Relaxed point defects in Na2CdGe2Se6 (Cc)

Each is one defect in a periodic cell, named by the atoms that it adds and removes. Nearby atoms may have rearranged, and its site needn't be the most stable one. Unless it was free, the lattice is the bulk crystal's, which may come from another functional.

One interstitial Zn atom (Cd6Ge12Na12Se36Zn), relaxed in r2SCAN+rVV10 with the lattice free:
67
Lattice="11.1541 -6.6589 -0.0395 22.339 0.0547 0.0342 5.646 0.1162 12.079" pbc="T T T"
Na 18.342 -6.491 0.038
Na 11.417 -6.424 0.057
Ge 3.535 -1.673 0.126
Ge 18.944 -1.733 0.139
Ge 11.411 -1.845 0.209
Se 21.227 -6.61 0.808
Se 28.809 -6.46 0.888
Se 14.216 -5.94 0.904
Se 5.824 -2.393 1.227
Na 23.013 -4.069 1.285
Se 20.779 -2.002 1.532
Se 13.153 -1.907 1.75
Na 8.208 -3.833 1.962
Na 15.52 -3.675 1.976
Ge 2.277 0.014 3.054
Se 18.703 -5.753 3.241
Ge 9.618 -0.159 3.196
Se 11.304 -5.756 3.346
Ge 17.064 -0.107 3.275
Se 26.162 -5.762 3.425
Cd 19.397 -3.213 3.444
Cd 26.789 -3.196 3.376
Se 24.344 -2.214 3.431
Cd 11.856 -3.226 3.643
Se 16.958 -2.292 3.989
Se 22.635 -5.569 4.087
Se 9.423 -2.278 4.074
Se 30.106 -5.617 4.209
Se 15.269 -5.618 4.276
Se 20.54 -2.688 5.77
Se 27.882 -2.701 5.771
Se 13.13 -2.74 5.921
Na 6.49 -0.009 5.997
Ge 21.748 -4.639 6.117
Na 21.406 0.079 6.075
Ge 29.2 -4.58 6.176
Na 13.998 0.061 6.158
Ge 14.347 -4.693 6.262
Se 20.393 -6.502 6.835
Se 27.967 -6.509 6.946
Se 24.224 0.083 6.895
Se 31.09 -4.334 7.492
Na 18.203 -2.576 7.471
Se 23.557 -4.441 7.576
Na 10.77 -2.293 7.571
Se 16.081 -4.542 7.807
Na 25.822 -2.522 7.803
Ge 34.74 -6.301 9.127
Ge 19.934 -6.264 9.195
Se 21.555 -0.726 9.205
Ge 27.342 -6.234 9.251
Se 14.099 -0.605 9.39
Cd 22.125 -3.305 9.491
Se 6.85 -0.895 9.54
Cd 14.76 -3.131 9.647
Se 12.173 -4.076 9.654
Cd 29.875 -3.444 9.684
Se 19.596 -4.044 9.755
Se 27.255 -4.045 9.964
Se 17.923 -0.993 10.183
Se 25.49 -0.648 10.234
Se 10.605 -0.703 10.259
Se 30.972 -4.569 11.754
Zn 33.268 -4.046 11.813
Se 23.181 -3.457 11.944
Na 20.597 -0.583 11.906
Se 15.811 -3.69 11.997
